Relaxed structures from a DFT study of one Pt atom on free-standing monolayer 1T-HfSe2 with two Se vacancies, one in each face and as close as they can be

They can include metastable forms and reference structures, such as a clean host or a free molecule. Learned potentials proposed many of the starting structures, and made any amorphous part.

A slab (Hf16PtSe30), relaxed in r2SCAN+rVV10:
47
Lattice="15.019 0 0 -7.5095 13.0068 0 0 0 17" pbc="T T F"
Se 0.892 2.701 6.841
Se 10.29 5.943 6.831
Se 2.845 5.967 6.81
Se -4.727 12.432 6.841
Se -0.922 12.491 6.809
Se 4.711 2.723 6.895
Se 8.462 2.701 6.941
Se 12.229 2.689 6.938
Se -0.958 5.957 6.85
Se 6.568 5.982 6.941
Se -2.832 9.202 6.85
Se 0.944 9.218 6.867
Se 8.442 9.25 6.939
Se 4.702 9.29 6.989
Se 2.884 12.438 6.988
Hf 2.785 1.61 8.379
Hf 0.98 4.937 8.371
Hf 12.15 4.934 8.414
Hf -0.951 8.125 8.363
Hf 2.768 8.062 8.431
Hf 10.346 8.058 8.415
Hf -2.746 11.39 8.37
Hf 0.855 11.377 8.431
Hf 6.56 1.636 8.478
Hf 10.314 1.63 8.494
Hf 4.695 4.867 8.478
Hf 8.442 4.876 8.525
Hf 6.567 8.121 8.495
Hf -0.901 1.908 8.573
Hf -6.31 11.276 8.573
Hf 4.38 11.202 8.728
Pt 0.902 0.524 9.869
Se 12.345 0.503 9.931
Se 6.605 10.443 9.932
Se 4.64 0.522 9.974
Se 8.434 0.531 10.029
Se 2.77 3.761 9.974
Se 10.338 3.797 10.033
Se 0.901 7.03 9.972
Se 4.675 7.042 10.029
Se -2.801 7.056 9.993
Se 8.455 7.058 10.033
Se -0.973 10.276 9.972
Se 6.551 3.785 10.066
Se -0.922 3.9 10.083
Se -4.595 10.263 10.083
Se 2.637 10.196 10.191

A slab (Hf16PtSe30), relaxed in r2SCAN+rVV10:
47
Lattice="15.019 0 0 -7.5095 13.0068 0 0 0 17" pbc="T T F"
Se 4.794 2.771 6.794
Se 0.899 2.664 6.897
Se 8.458 2.71 6.942
Se 12.098 2.739 6.877
Se 10.296 5.947 6.865
Se -0.94 5.969 6.867
Se 2.849 6.006 6.88
Se 6.574 5.974 6.942
Se 8.42 9.111 6.876
Se -2.812 9.212 6.867
Se 0.984 9.241 6.887
Se -4.755 12.457 6.898
Se -0.887 12.476 6.88
Se 4.748 9.364 7.07
Se 2.972 12.44 7.07
Hf 3.021 1.747 8.216
Hf -1.041 1.956 8.429
Hf 0.963 4.954 8.409
Hf -0.926 8.139 8.401
Hf -6.339 11.131 8.429
Hf -2.74 11.367 8.408
Hf 6.651 1.629 8.496
Hf 4.736 4.95 8.497
Hf 8.454 4.883 8.529
Hf -2.863 4.977 8.458
Hf -4.634 8.042 8.457
Hf 2.811 8.132 8.474
Hf 0.936 11.379 8.473
Hf 10.321 1.65 8.554
Hf 6.587 8.117 8.554
Hf 4.583 11.32 8.835
Pt 6.898 12.656 9.44
Se 4.605 0.568 9.929
Se 2.792 3.708 9.93
Se 6.567 3.794 10.049
Se 0.94 7.044 10.008
Se -0.942 10.302 10.008
Se 8.403 0.537 10.088
Se -0.912 3.882 10.061
Se 10.342 3.852 10.062
Se 4.665 7.013 10.088
Se 8.505 7.035 10.061
Se -2.759 7.08 10.051
Se -4.605 10.279 10.061
Se 12.119 0.69 10.202
Se 2.725 10.247 10.206
Se 6.656 10.155 10.202

A slab (Hf16Se30), relaxed in r2SCAN+rVV10:
46
Lattice="15.019 0 0 -7.5095 13.0068 0 0 0 17" pbc="T T F"
Se 4.788 2.792 6.831
Se 0.855 2.623 6.928
Se -1.002 5.944 6.893
Se 10.258 5.95 6.94
Se 2.821 5.969 6.892
Se -2.887 9.208 6.892
Se 0.91 9.224 6.894
Se -4.835 12.478 6.928
Se -0.954 12.508 6.892
Se 8.46 2.728 7.001
Se 12.168 2.671 6.959
Se 6.568 6.004 7
Se 8.373 9.244 6.958
Se 4.688 9.306 7.041
Se 2.87 12.455 7.041
Hf 2.979 1.748 8.232
Hf 0.916 4.898 8.411
Hf -0.978 8.135 8.408
Hf -2.834 11.393 8.41
Hf 6.602 1.649 8.536
Hf 13.98 1.755 8.503
Hf 4.705 4.935 8.536
Hf 12.139 4.938 8.505
Hf 2.745 8.089 8.468
Hf 10.322 8.086 8.504
Hf 8.484 11.272 8.502
Hf 0.844 11.382 8.467
Hf 10.28 1.634 8.593
Hf 8.42 4.889 8.598
Hf 6.531 8.127 8.592
Hf 4.469 11.279 8.763
Se 4.568 0.567 9.956
Se 2.751 3.714 9.957
Se -0.931 3.78 10.046
Se 0.877 7.02 10.003
Se -1.016 10.299 10.003
Se -4.727 10.352 10.045
Se 8.396 0.516 10.111
Se 12.272 0.545 10.072
Se 6.529 3.798 10.116
Se 10.33 3.813 10.114
Se -2.819 7.072 10.069
Se 4.621 7.055 10.11
Se 8.443 7.081 10.114
Se 6.583 10.396 10.072
Se 2.659 10.234 10.169
